Relaxed surfaces of SrLa2Se3S10Hf5Ga (C2/m)

Miller indices refer to the conventional cell with roughly a = 6.2 Å, b = 18.0 Å, c = 18.9 Å, beta = 89.6°. A slab's termination, or an adsorbate's site, needn't be the most stable one. Unless it was free, the lattice is the bulk crystal's, which may come from another functional.

A (150) slab (8 Ga, 40 Hf, 16 La, 80 S, 24 Se and 8 Sr atoms), relaxed in r2SCAN with the first 61 atoms held:
176
Lattice="17.8594 0 0 0.0333 18.8584 0 0 0 28.8892" pbc="T T F"
Se 12.741 1.214 12.056
Se 5.914 17.609 12.504
Sr 5.797 1.869 12.556
S 5.428 7.343 12.777
S 1.875 7.353 12.758
S 9.026 7.353 12.77
S 12.6 7.371 12.755
S 16.177 7.371 12.764
Hf 1.845 12.986 12.768
Hf 5.453 12.968 12.768
Hf 9.008 12.986 12.8
Hf 12.542 12.972 12.801
Hf 16.113 12.972 12.799
Se 16.849 1.213 12.976
La 16.893 17.021 13.11
La 10.051 1.822 13.481
Se 10.095 17.629 13.615
Hf 0.077 5.856 13.79
Hf 3.631 5.875 13.822
Hf 7.24 5.856 13.823
Hf 10.83 5.87 13.791
Hf 14.401 5.87 13.789
S 0.058 11.49 13.82
S 3.656 11.499 13.813
S 7.209 11.49 13.833
S 10.767 11.471 13.827
S 14.344 11.471 13.836
Sr 3.287 16.974 14.034
Se 3.17 1.233 14.086
Se 14.202 17.628 14.535
La 14.283 1.82 14.615
Ga 16.062 9.42 14.676
S 5.438 4.32 14.837
S 9.049 4.339 14.842
S 12.608 4.339 14.819
S 1.873 4.387 14.845
S 5.446 14.519 14.843
S 16.164 4.32 14.855
S 1.878 14.452 14.852
S 9.002 14.5 14.879
S 12.561 14.5 14.856
S 16.172 14.519 14.861
Ga 5.548 9.419 15.022
La 7.327 17.019 15.083
Se 7.408 1.211 15.163
Se 0.581 17.606 15.612
Sr 0.464 1.866 15.663
S 0.094 7.34 15.884
S 3.692 7.35 15.878
S 14.401 7.35 15.865
S 7.266 7.368 15.862
S 10.843 7.368 15.871
Hf 0.119 12.965 15.876
Hf 3.674 12.983 15.908
Hf 7.209 12.969 15.908
Hf 10.78 12.969 15.907
Hf 14.371 12.983 15.875
Se 11.516 1.21 16.083
La 11.56 17.018 16.217
La 4.717 1.818 16.588
Se 4.761 17.626 16.722
Se 13.717 1.275 7.982
Sr 13.648 17.075 8.018
S 12.658 14.175 8.196
S 16.173 14.678 8.496
Ga 16.083 8.607 8.642
S 8.965 14.693 8.594
S 5.404 14.832 8.7
S 1.891 14.933 8.751
Se 0.056 1.121 8.96
La 17.845 17.107 9.135
S 7.223 6.739 9.276
S 14.439 6.727 9.26
S 0.038 6.89 9.309
Sr 11.14 1.588 9.504
Se 11.243 17.487 9.533
S 3.646 7.243 9.591
S 10.839 7.204 9.613
Hf 10.786 13.457 9.72
Hf 14.381 13.347 9.79
Hf 0.073 13.409 9.812
Hf 7.22 13.463 9.806
Se 4.154 1.048 9.897
Hf 3.625 13.455 9.878
La 4.199 17.099 10.183
La 15.332 1.698 10.289
S 1.856 11.761 10.424
S 5.43 11.788 10.449
S 16.147 11.738 10.471
S 9.042 11.795 10.471
S 12.545 11.757 10.545
Se 15.336 17.581 10.543
Hf 16.188 5.917 10.84
Hf 1.85 6.002 10.782
Hf 5.459 5.978 10.771
Hf 8.991 5.995 10.775
Hf 12.625 5.958 10.817
Sr 8.651 17.086 10.897
Se 8.565 1.254 11.058
La 1.75 1.744 11.383
Ga 3.6 9.214 11.351
Ga 10.819 9.228 11.433
Se 1.584 17.61 11.529
S 0.12 4.324 11.613
S 3.644 4.369 11.586
S 10.795 4.351 11.554
S 14.405 4.31 11.665
S 7.226 4.403 11.703
S 10.785 14.633 11.839
S 0.038 14.606 11.87
S 7.244 14.609 11.907
S 14.332 14.607 11.863
S 3.655 14.668 11.944
La 12.612 17.077 12.083
Hf 9.055 5.842 16.815
Hf 5.471 5.873 16.842
Hf 12.575 5.858 16.804
Hf 16.169 5.852 16.827
Hf 1.876 5.864 16.852
S 1.867 11.354 16.908
S 5.437 11.41 16.946
S 9.006 11.369 16.928
S 12.593 11.385 16.931
S 16.16 11.396 16.922
Se 15.767 1.232 17.257
Sr 15.753 17.037 17.405
S 7.195 4.134 17.596
S 10.84 4.097 17.629
La 8.9 1.782 17.684
S 0.097 4.162 17.724
S 14.367 4.199 17.678
Se 8.854 17.662 17.656
S 3.67 4.236 17.767
S 14.384 14.378 18.018
S 7.218 14.498 18.035
S 0.106 14.398 18.133
S 10.82 14.403 18.088
S 3.62 14.466 18.088
Se 2.239 1.184 18.215
Ga 0.127 9.577 18.327
Ga 10.797 9.621 18.257
La 1.978 17.051 18.306
Se 12.981 17.601 18.614
Sr 13.078 1.659 18.712
Hf 9.006 12.821 18.848
Hf 1.906 12.734 18.879
Hf 12.607 12.777 18.91
Hf 16.141 12.766 18.926
Hf 5.431 12.878 18.858
La 6.25 17.12 19.097
Se 6.301 1.188 19.157
S 5.537 6.939 19.198
S 12.519 6.88 19.225
S 16.14 6.983 19.205
S 9.018 6.795 19.295
S 1.88 7.045 19.269
La 17.511 1.749 19.567
Hf 7.247 5.097 19.793
Hf 10.788 5.064 19.803
Hf 14.352 5.268 19.799
Hf 0.097 5.361 19.792
Hf 3.672 5.4 19.847
Se 17.551 17.787 19.912
S 0.112 11.515 20.093
S 10.762 11.567 20.077
S 3.719 11.891 20.375
S 14.379 11.967 20.384
S 7.183 12.078 20.431
La 3.889 1.672 20.634
S 8.998 3.517 20.577
Se 3.881 17.608 20.713
S 1.854 3.832 20.874
S 12.644 3.82 20.903
S 16.2 3.979 20.979
Ga 5.551 10.161 20.979
S 5.359 4.182 21.243

A (101) slab (8 Ga, 40 Hf, 16 La, 80 S, 24 Se and 8 Sr atoms), relaxed in r2SCAN:
176
Lattice="17.9802 0 0 0 19.8309 0 0 0 27.3799" pbc="T T F"
Ga 7.068 8.017 7.542
S 5.451 6.009 7.637
S 12.602 6.007 7.629
S 8.921 6.262 7.812
S 1.871 6.43 8.094
S 16.16 6.435 8.083
Se 17.975 17.235 8.788
Hf 7.234 4.788 8.889
Hf 3.606 4.852 8.917
Hf 10.795 4.928 8.851
Hf 14.373 4.87 8.87
Hf 0.011 4.999 8.945
Sr 8.988 16.431 8.88
S 3.599 13.679 9.049
La 2.908 16.643 9.028
La 15.062 16.659 9.03
Se 5.863 17.148 8.961
Se 12.107 17.166 8.96
S 14.37 13.697 9.062
S 5.401 3.008 9.198
S 9.054 3.134 9.163
S 12.56 3.054 9.226
S 1.769 3.167 9.183
S 16.234 3.171 9.179
S 17.978 13.73 9.223
S 7.186 13.815 9.313
S 10.78 13.823 9.317
Se 8.983 19.433 9.56
Sr 17.975 0.381 9.757
Se 3.057 19.467 9.768
Se 14.911 19.484 9.773
La 6.043 0.146 10.012
La 11.923 0.173 10.006
Hf 1.786 12.244 10.11
Hf 5.394 12.196 10.06
Hf 12.575 12.204 10.065
Hf 16.182 12.252 10.114
Hf 8.985 12.233 10.164
S 3.569 10.459 10.261
S 7.192 10.473 10.278
S 10.78 10.491 10.294
S 14.4 10.473 10.271
S 17.973 10.469 10.296
Ga 1.984 7.828 10.444
Ga 15.994 7.824 10.41
S 7.201 5.63 11.14
S 10.794 5.668 11.146
S 14.347 5.688 11.14
S 3.652 5.691 11.163
S 0.009 5.782 11.211
La 6.099 15.681 11.608
La 11.882 15.696 11.604
Hf 9.006 3.85 11.715
Sr 17.977 15.559 11.72
Hf 5.431 3.837 11.755
Hf 1.836 3.918 11.757
Hf 12.548 3.861 11.762
Hf 16.172 3.926 11.757
Se 3.061 16.199 11.898
Se 8.99 16.236 11.905
Se 14.917 16.215 11.901
S 7.222 2.072 12.121
S 10.784 2.079 12.13
S 0.006 2.228 12.14
S 3.604 2.145 12.167
S 14.385 2.173 12.171
S 1.77 12.879 12.432
S 5.344 12.883 12.363
S 8.977 12.862 12.439
S 12.622 12.897 12.365
S 16.203 12.891 12.435
Se 17.977 18.583 12.542
Se 5.925 18.547 12.63
Se 12.051 18.563 12.626
Sr 8.987 19.212 12.644
Hf 3.594 11.007 12.843
La 2.918 19.15 12.753
La 15.058 19.167 12.755
Hf 14.38 11.022 12.856
Hf 17.966 10.985 12.885
Hf 7.172 11.053 12.887
Hf 10.794 11.068 12.894
S 1.806 9.286 13.262
S 5.407 9.293 13.264
S 8.99 9.323 13.305
S 12.558 9.311 13.272
S 16.154 9.288 13.26
Ga 6.999 7.03 13.712
Ga 10.981 7.073 13.668
S 1.826 4.815 14.12
S 5.422 4.792 14.108
S 8.99 4.78 14.075
S 12.573 4.81 14.116
S 16.174 4.817 14.118
Hf 7.186 3.035 14.486
Hf 10.808 3.05 14.493
Hf 0.015 3.118 14.495
Hf 3.6 3.081 14.524
Hf 14.386 3.096 14.537
La 2.923 14.767 14.625
La 15.063 14.784 14.627
Sr 8.993 14.722 14.736
Se 12.055 15.387 14.75
Se 0.004 15.351 14.838
Se 5.929 15.371 14.754
S 1.777 1.212 14.944
S 9.003 1.241 14.94
S 16.21 1.224 14.948
S 5.358 1.206 15.015
S 12.636 1.22 15.017
S 3.595 11.93 15.209
S 17.975 11.875 15.24
S 7.196 12.024 15.25
S 14.376 11.958 15.213
S 10.758 12.031 15.258
Se 3.063 17.718 15.479
Se 8.991 17.698 15.475
Se 14.919 17.735 15.482
Hf 1.808 10.177 15.623
Hf 5.433 10.242 15.618
Hf 16.144 10.185 15.623
Hf 12.55 10.266 15.625
Hf 8.974 10.252 15.665
Sr 0.003 18.375 15.66
La 6.098 18.238 15.776
La 11.881 18.253 15.772
S 17.972 8.321 16.169
S 3.633 8.415 16.24
S 7.186 8.435 16.234
S 14.328 8.412 16.217
S 10.78 8.473 16.24
Ga 15.996 6.275 16.936
Ga 1.986 6.279 16.97
S 0.007 3.634 17.084
S 3.581 3.63 17.109
S 7.201 3.612 17.086
S 10.788 3.63 17.102
S 14.411 3.644 17.119
Hf 8.995 1.87 17.216
Hf 1.798 1.851 17.265
Hf 5.405 1.898 17.315
Hf 12.586 1.907 17.32
Hf 16.194 1.859 17.27
La 6.057 13.93 17.374
La 11.937 13.957 17.368
Sr 0.005 13.722 17.623
Se 3.07 14.45 17.607
Se 14.923 14.467 17.612
Se 8.997 14.501 17.82
S 7.201 0.28 18.063
S 10.794 0.288 18.067
S 0.002 0.373 18.157
S 1.746 10.932 18.201
S 16.211 10.936 18.197
S 5.42 11.049 18.154
S 8.926 10.969 18.216
S 12.579 11.095 18.182
S 3.61 0.406 18.318
S 14.381 0.424 18.331
Hf 17.969 9.104 18.435
Se 5.873 16.768 18.42
Se 12.117 16.786 18.419
La 2.919 17.275 18.35
La 15.072 17.29 18.352
Hf 3.607 9.233 18.51
Hf 7.185 9.175 18.529
Hf 10.747 9.315 18.49
Hf 14.374 9.251 18.463
Sr 8.992 17.503 18.5
Se 0.005 16.699 18.592
S 1.82 7.668 19.297
S 16.109 7.673 19.286
S 9.059 7.841 19.568
S 12.529 8.094 19.743
Ga 10.912 6.086 19.838
S 5.378 8.096 19.751

A (15-1) slab (8 Ga, 40 Hf, 16 La, 80 S, 24 Se and 8 Sr atoms), relaxed in r2SCAN with the first 82 atoms held:
176
Lattice="17.8594 0 0 5.3669 19.1158 0 0 0 29.7211" pbc="T T F"
La 1.757 0.827 12.06
Hf 3.587 12.126 12.082
Hf 7.178 12.145 12.053
Hf 10.786 12.126 12.05
Hf 14.341 12.139 12.085
Hf 17.876 12.126 12.084
Se 12.741 0.137 12.502
Se 11.248 16.749 12.544
S 3.638 3.255 12.703
S 7.206 3.322 12.705
S 10.772 3.258 12.686
S 14.383 3.276 12.693
S 17.941 3.279 12.671
S 5.392 10.497 12.848
S 8.99 10.508 12.843
S 12.543 10.495 12.86
S 16.101 10.478 12.852
S 19.677 10.476 12.86
La 22.227 16.07 13.046
Sr 5.797 0.701 13.102
Ga 3.536 8.316 13.356
Se 22.216 19.102 13.41
Se 15.428 16.588 13.643
Ga 10.882 8.259 13.697
La 10.051 0.505 14.007
Sr 8.62 15.873 13.951
S 1.875 6.08 14.193
S 5.428 6.067 14.21
S 9.026 6.078 14.205
S 12.6 6.098 14.193
S 16.177 6.097 14.201
S 7.212 13.253 14.348
S 10.78 13.32 14.35
S 14.336 13.295 14.382
S 17.894 13.299 14.36
S 21.506 13.317 14.367
Se 8.537 18.942 14.509
Se 19.536 16.438 14.551
Hf 3.631 4.448 15.003
Hf 7.24 4.43 15
Hf 10.83 4.449 14.971
Hf 14.401 4.449 14.97
Hf 17.936 4.435 14.968
La 12.661 15.747 14.993
La 14.283 0.319 15.126
Hf 5.453 11.618 15.116
Hf 12.542 11.617 15.149
Hf 16.113 11.618 15.147
Hf 19.704 11.636 15.118
Hf 9.008 11.631 15.15
Se 5.914 16.241 15.61
Se 12.775 18.745 15.568
S 12.608 2.771 15.736
S 5.438 2.749 15.751
S 16.164 2.747 15.769
S 1.873 2.814 15.77
S 9.049 2.767 15.759
S 3.656 10 15.908
S 7.209 9.987 15.926
S 10.767 9.97 15.917
S 14.344 9.968 15.925
S 17.918 9.989 15.913
La 16.893 15.562 16.112
Sr 0.464 0.193 16.168
Ga 16.062 7.807 16.421
Se 16.882 18.594 16.475
Se 10.095 16.08 16.708
Ga 5.548 7.751 16.763
Sr 21.146 15.365 17.016
La 10.084 19.112 17.072
S 3.692 5.569 17.27
S 7.266 5.59 17.258
S 10.843 5.589 17.267
S 14.401 5.571 17.258
S 17.954 5.559 17.275
S 19.738 12.744 17.413
S 5.446 12.812 17.415
S 9.002 12.787 17.448
S 12.561 12.791 17.425
S 16.172 12.809 17.432
Se 14.202 15.929 17.616
Se 21.063 18.433 17.574
S 17.991 14.086 7.72
Sr 19.005 16.961 8.037
S 21.508 14.566 8.124
S 14.297 14.547 8.217
S 10.743 14.682 8.363
S 7.23 14.777 8.428
Se 13.73 0.872 8.499
Hf 16.118 13.139 9.121
Hf 19.705 13.018 9.171
Hf 5.408 13.092 9.204
Hf 12.557 13.128 9.221
La 5.329 16.877 9.161
Hf 8.974 13.119 9.279
Se 17.933 0.61 9.502
S 7.188 11.377 9.532
S 3.626 11.339 9.574
S 10.766 11.379 9.565
S 14.375 11.382 9.587
Se 16.586 17.104 9.587
S 17.881 11.336 9.659
Sr 11.15 0.902 10.036
La 9.514 16.677 10.188
Se 4.13 0.372 10.391
Ga 8.797 8.107 10.4
Ga 16.112 8.143 10.514
Se 20.675 17.066 10.618
S 7.251 6.041 10.69
S 14.394 6.08 10.72
S 17.905 6.161 10.751
La 15.335 0.928 10.856
Sr 13.986 16.502 10.872
S 10.767 6.296 10.953
S 3.651 6.424 11.079
S 5.376 13.897 11.443
S 16.119 13.927 11.413
S 19.669 13.902 11.43
Se 8.568 0.35 11.511
S 8.99 13.948 11.522
S 12.58 13.894 11.486
Se 6.912 16.943 11.612
Hf 1.857 5.036 12.042
La 17.944 16.295 12.044
Hf 5.4 5 12.061
Hf 9.001 4.96 12.089
Hf 12.602 4.986 12.074
Hf 16.166 4.984 12.067
Hf 12.569 3.941 17.948
Hf 1.875 3.945 17.99
Hf 9.061 3.922 17.953
Hf 16.16 3.939 17.971
Hf 5.475 3.954 17.973
Hf 14.369 11.092 18.041
Hf 17.928 11.118 18.036
Hf 7.225 11.031 18.08
Hf 3.676 11.066 18.062
Hf 10.783 11.082 18.057
La 14.269 18.879 18.146
La 7.318 15.26 18.173
S 7.192 2.102 18.432
S 10.84 2.063 18.461
S 14.365 2.162 18.53
Se 18.381 15.739 18.52
S 17.952 2.119 18.568
S 3.666 2.187 18.621
Se 7.599 18.223 18.57
S 5.433 9.636 19.031
La 11.586 15.176 18.956
S 16.174 9.71 19.109
Sr 18.431 18.587 19.133
S 9.041 9.932 19.394
S 12.559 10.022 19.426
S 19.689 10.028 19.43
Se 11.663 18.053 19.499
Ga 10.847 7.975 19.629
Ga 18.16 7.968 19.736
Se 4.984 15.709 19.801
La 22.833 18.531 19.945
S 12.512 4.53 20.504
S 5.544 4.576 20.477
S 16.13 4.634 20.502
S 9.011 4.419 20.559
S 1.881 4.677 20.568
Se 9.216 15.388 20.635
Hf 10.79 2.641 20.766
Hf 7.249 2.662 20.763
Hf 14.343 2.852 20.799
Hf 17.946 2.945 20.81
Hf 3.672 2.977 20.87
La 9.246 18.284 21.038
S 9.002 0.97 21.256
S 1.851 1.262 21.624
S 12.641 1.234 21.655
S 16.198 1.375 21.743
S 5.355 1.534 22.051

A (151) slab (8 Ga, 40 Hf, 16 La, 80 S, 24 Se and 8 Sr atoms), relaxed in r2SCAN with the first 68 atoms held:
176
Lattice="17.8594 0 0 -5.3002 19.1095 0 0 0 29.0598" pbc="T T F"
Sr 0.464 3.489 12.34
La 1.993 18.848 12.369
S 0.113 16.343 12.539
S -3.455 16.278 12.559
S 3.669 16.33 12.578
S 7.227 16.326 12.555
S 10.838 16.346 12.557
Se 0.547 0.404 12.796
Se 11.516 2.911 12.86
Hf -1.702 7.647 12.937
Hf 1.906 7.629 12.941
Hf 5.497 7.638 12.908
Hf 9.068 7.638 12.906
Hf 12.602 7.624 12.909
Ga 10.728 11.284 13.203
La 4.717 3.593 13.26
Ga 0.215 11.34 13.545
La 6.226 19.031 13.489
Hf -1.66 15 13.839
Hf 1.875 14.986 13.842
Hf 5.446 14.986 13.841
Hf 9.037 14.995 13.807
Hf 12.645 14.977 13.811
Se 4.728 0.604 13.888
Se 15.696 3.111 13.953
S 0.105 6.279 14.192
S 3.716 6.298 14.193
S 7.274 6.294 14.17
S 10.83 6.281 14.209
S 14.398 6.346 14.189
Sr 15.779 0.026 14.409
La 8.95 3.776 14.379
S -1.641 9.437 14.726
S 9.067 9.435 14.713
S 12.62 9.428 14.734
S 1.933 9.452 14.708
S 5.51 9.454 14.716
Se 8.836 0.753 14.796
Se 2.074 3.264 15.019
S -3.458 13.691 15.101
S 0.1 13.672 15.099
S 3.677 13.674 15.107
S 7.251 13.689 15.089
S 10.849 13.698 15.081
La 1.96 0.241 15.436
Sr 12.99 3.991 15.406
S -1.665 16.832 15.644
S 1.894 16.828 15.622
S 5.505 16.848 15.623
S 9.07 16.78 15.626
S 12.638 16.845 15.606
Se 13.073 0.906 15.862
Se 6.182 3.413 15.927
Hf 0.163 8.14 15.974
Hf 3.734 8.14 15.972
Hf 7.269 8.126 15.975
Hf 10.824 8.149 16.004
Hf 14.432 8.132 16.008
La -0.617 4.095 16.326
Ga 5.395 11.786 16.27
La 6.193 0.424 16.555
Ga 12.74 11.842 16.611
Hf -3.458 15.488 16.909
Hf 0.112 15.488 16.907
Hf 3.703 15.497 16.873
Hf 7.311 15.479 16.877
Hf 10.866 15.502 16.906
Se 17.253 1.106 16.954
Se 8.386 2.056 7.947
S 1.9 7.742 8.32
S 9.029 7.658 8.272
S 12.645 7.968 8.337
Sr 2.969 18.14 8.442
S 5.486 8.209 8.53
S -1.647 8.256 8.499
Se 12.576 2.027 8.95
S 1.979 15.285 9.12
S -1.689 15.653 9.314
S 5.484 15.818 9.316
Sr 5.813 2.656 9.382
S 9.054 16.046 9.456
S 12.603 15.963 9.451
La 7.189 18.307 9.601
Hf 10.857 7.283 9.832
Se 0.542 18.832 9.849
Se 16.678 2.162 9.867
Hf 0.145 7.242 9.929
Hf 7.309 7.218 9.934
Hf 3.647 7.27 9.947
Hf 14.37 7.321 9.906
Ga -1.682 10.368 9.887
Ga 5.496 10.332 9.951
La 10.001 2.897 10.128
La 11.44 18.535 10.581
Hf -3.443 14.738 10.749
Hf 0.118 14.743 10.726
Hf 3.701 14.694 10.812
Hf 7.244 14.745 10.794
Hf 10.816 14.778 10.782
Se 4.668 19.094 10.856
Se 3.234 2.604 10.96
S 5.464 5.779 10.972
S 12.626 5.808 10.989
S 16.166 5.807 10.988
S 1.903 5.844 11.107
S 9.118 5.782 11.075
La 14.273 3.116 11.193
Sr -2.008 18.699 11.357
S 0.107 9 11.606
S 3.699 9.028 11.614
S 7.28 9.001 11.578
S 10.835 8.976 11.583
S 14.406 9.043 11.61
S 9.048 13.27 11.743
Se 14.115 0.165 11.831
S -1.633 13.292 11.845
S 5.476 13.272 11.813
S 12.6 13.274 11.759
S 1.876 13.275 11.873
Se 7.408 2.764 11.985
S 1.881 6.548 16.958
S 5.515 6.521 17.006
S 9.049 6.622 17.047
Se 10.436 3.64 17.081
S 12.626 6.603 17.085
S -1.644 6.666 17.119
La 3.573 4.238 17.419
Sr 10.395 0.663 17.719
Se 3.486 1.296 17.867
Se 14.765 3.737 18.032
S 0.22 9.563 18.103
S 10.812 9.649 18.122
S 3.702 9.448 18.25
S 7.19 9.522 18.152
S 14.418 9.705 18.156
S -1.68 14.123 18.23
S 1.918 14.095 18.191
S 5.503 14.122 18.197
S 9.07 14.083 18.195
S 12.631 14.158 18.239
Sr 7.742 4.289 18.456
La 14.482 0.803 18.618
S -3.495 17.35 18.698
S 3.708 17.271 18.72
Se 7.616 1.401 18.825
S 0.153 17.307 18.793
S 7.303 17.304 18.841
S 10.848 17.313 18.814
Hf 12.635 8.119 18.94
Se 0.968 3.888 18.957
Hf 1.921 7.839 18.985
Hf 5.467 7.802 19.016
Hf 9.037 8.019 18.975
Hf -1.656 8.155 18.986
La 12.183 4.519 19.287
La 0.886 0.988 19.386
Ga 0.116 12.758 19.803
Ga 7.295 12.726 19.857
Hf 1.952 15.848 19.867
Hf 9.097 15.791 19.913
Hf -1.661 15.917 19.866
Hf 5.454 15.857 19.895
S 3.673 6.387 19.994
Hf 12.621 15.863 19.982
Se 12.191 1.79 20.077
S 14.388 6.775 20.243
La 16.423 4.611 20.346
S 7.325 6.765 20.294
S 10.881 6.945 20.338
S 0.034 7.182 20.566
Se 16.376 1.737 20.892
S 7.265 14.815 21.292
S 0.116 14.862 21.258
S 10.838 15.181 21.481
S 3.705 15.317 21.481
S -3.403 15.615 21.555

A (201) slab (8 Ga, 40 Hf, 16 La, 80 S, 24 Se and 8 Sr atoms), relaxed in r2SCAN:
176
Lattice="17.9802 0 0 8.9901 19.1031 0 0 0 29.5132" pbc="T T F"
S 3.649 5.703 7.286
S 14.331 5.703 7.286
S 17.98 6.108 7.463
S 7.176 6.157 7.656
S 10.805 6.157 7.656
Hf 16.224 4.925 8.64
Hf 19.737 4.925 8.64
Hf 5.352 4.77 8.73
Hf 12.628 4.77 8.73
Hf 8.99 4.878 8.809
S 7.22 3.154 9.336
S 10.76 3.154 9.336
S 17.98 3.238 9.286
S 3.541 3.082 9.385
S 14.439 3.082 9.385
Ga 7.022 7.798 9.592
Ga 10.958 7.798 9.592
Se 17.98 16.573 9.881
Sr 8.99 15.808 10.097
Se 12.108 16.528 10.065
Se 23.852 16.528 10.065
La 15.065 16.037 10.207
La 20.896 16.037 10.207
Sr 8.99 0.557 10.337
Se 8.99 18.883 10.285
Se 14.914 18.941 10.478
Se 21.047 18.941 10.478
La 2.938 0.4 10.623
La 15.042 0.4 10.623
S 14.37 13.123 10.739
S 21.591 13.123 10.739
S 5.365 6.023 10.801
S 12.615 6.023 10.801
S 16.17 6.007 10.809
S 19.79 6.007 10.809
S 8.99 6.138 10.856
S 17.98 13.207 10.893
S 7.193 13.287 10.973
S 10.787 13.287 10.973
Hf 3.562 4.336 11.731
Hf 14.418 4.336 11.731
Hf 7.17 4.374 11.738
Hf 10.81 4.374 11.738
Hf 17.98 4.356 11.671
Hf 12.578 11.822 11.982
Hf 23.382 11.822 11.982
Hf 16.189 11.896 12.015
Hf 19.771 11.896 12.015
Hf 8.99 11.867 12.073
S 1.772 2.668 12.387
S 5.379 2.722 12.423
S 12.601 2.722 12.423
S 16.208 2.668 12.387
S 8.99 2.772 12.39
S 14.419 10.148 12.462
S 21.541 10.148 12.462
S 7.195 10.159 12.487
S 10.785 10.159 12.487
S 17.98 10.167 12.488
La 11.883 15.526 12.914
La 24.078 15.526 12.914
Sr 17.98 15.424 13.048
Se 8.99 16.108 13.116
Se 14.915 16.084 13.116
Se 21.045 16.084 13.116
Sr 17.98 0.066 13.358
Ga 15.985 7.866 13.358
Ga 19.975 7.866 13.358
Se 12.049 18.526 13.448
Se 17.98 18.532 13.358
Se 23.911 18.526 13.448
La 6.069 0.029 13.466
La 11.912 0.029 13.466
S 17.98 5.643 13.851
S 3.594 5.661 13.893
S 7.184 5.692 13.911
S 10.797 5.692 13.911
S 14.386 5.661 13.893
S 12.623 12.888 14.134
S 23.338 12.888 14.134
S 8.99 12.859 14.216
S 16.205 12.911 14.197
S 19.755 12.911 14.197
Hf 5.408 4.025 14.595
Hf 8.99 4.039 14.553
Hf 12.572 4.025 14.595
Hf 16.158 4.003 14.571
Hf 19.803 4.003 14.571
Hf 14.398 11.139 14.919
Hf 21.562 11.139 14.919
Hf 7.168 11.161 14.943
Hf 10.813 11.161 14.943
Hf 17.98 11.125 14.96
S 7.215 2.253 15.316
S 10.765 2.253 15.316
S 17.98 2.305 15.297
S 3.632 2.276 15.379
S 14.348 2.276 15.379
S 5.396 9.503 15.62
S 12.584 9.503 15.62
S 16.174 9.472 15.603
S 19.787 9.472 15.603
S 8.99 9.521 15.662
La 15.059 15.135 16.047
La 20.902 15.135 16.047
Se 12.049 15.741 16.065
Se 23.911 15.741 16.065
Ga 6.995 7.298 16.156
Ga 10.985 7.298 16.156
Sr 8.99 15.098 16.156
Se 17.98 15.735 16.155
Se 8.99 18.158 16.397
Se 14.915 18.183 16.397
Se 21.045 18.183 16.397
Sr 17.98 18.843 16.465
La 11.883 18.741 16.599
La 24.078 18.741 16.599
S 8.99 4.997 17.025
S 16.185 5.005 17.026
S 19.775 5.005 17.026
S 5.429 5.016 17.051
S 12.551 5.016 17.051
S 14.369 12.442 17.091
S 17.98 12.392 17.123
S 21.591 12.442 17.091
S 7.218 12.496 17.126
S 10.762 12.496 17.126
Hf 17.98 3.297 17.44
Hf 3.588 3.342 17.531
Hf 7.199 3.267 17.498
Hf 10.781 3.267 17.498
Hf 14.392 3.342 17.531
Hf 5.428 10.828 17.782
Hf 8.99 10.808 17.842
Hf 12.553 10.828 17.782
Hf 16.16 10.79 17.775
Hf 19.801 10.79 17.775
S 1.797 1.877 18.54
S 16.183 1.877 18.54
S 8.99 1.957 18.62
S 17.98 9.026 18.657
S 14.355 9.141 18.712
S 21.605 9.141 18.712
S 7.18 9.156 18.704
S 10.8 9.156 18.704
S 5.38 2.041 18.775
S 12.601 2.041 18.775
La 11.928 14.764 18.89
La 24.033 14.764 18.89
Se 14.914 15.326 19.035
Se 21.047 15.326 19.035
Sr 17.98 14.606 19.176
Se 8.99 15.384 19.229
La 15.065 18.23 19.306
La 20.896 18.23 19.306
Se 12.108 17.739 19.448
Se 23.852 17.739 19.448
Sr 8.99 18.459 19.416
Se 17.98 17.694 19.632
Ga 16.013 7.366 19.921
Ga 19.948 7.366 19.921
S 12.532 12.082 20.128
S 23.429 12.082 20.128
S 8.99 11.926 20.227
S 16.21 12.01 20.177
S 19.75 12.01 20.177
Hf 17.98 10.286 20.704
Hf 14.342 10.394 20.784
Hf 21.618 10.394 20.784
Hf 7.234 10.239 20.873
Hf 10.746 10.239 20.873
S 16.166 9.007 21.857
S 19.795 9.007 21.857
S 8.99 9.056 22.05
S 5.341 9.461 22.227
S 12.639 9.461 22.227
